Relaxed crystal structures

Co3RuS8 (R-3), relaxed in r2SCAN:
{"group": "R-3", "cell": {"a": 7.881, "c": 9.598}, "sites": [["Co", "9d", 0.5, 0, 0.5], ["Ru", "3b", 0, 0, 0.5], ["S", "6c", 0, 0, 0.1088], ["S", "18f", 0.0188, 0.2606, 0.3687]]}

CuCo2S3 (Imm2), relaxed in r2SCAN:
{"group": "Imm2", "cell": {"a": 3.61, "b": 11.001, "c": 5.227}, "sites": [["Cu", "2a", 0, 0, 0], ["Co", "4d", 0, 0.3325, 0.0112], ["S", "4d", 0, 0.168, 0.2554], ["S", "2b", 0, 0.5, 0.2419]]}
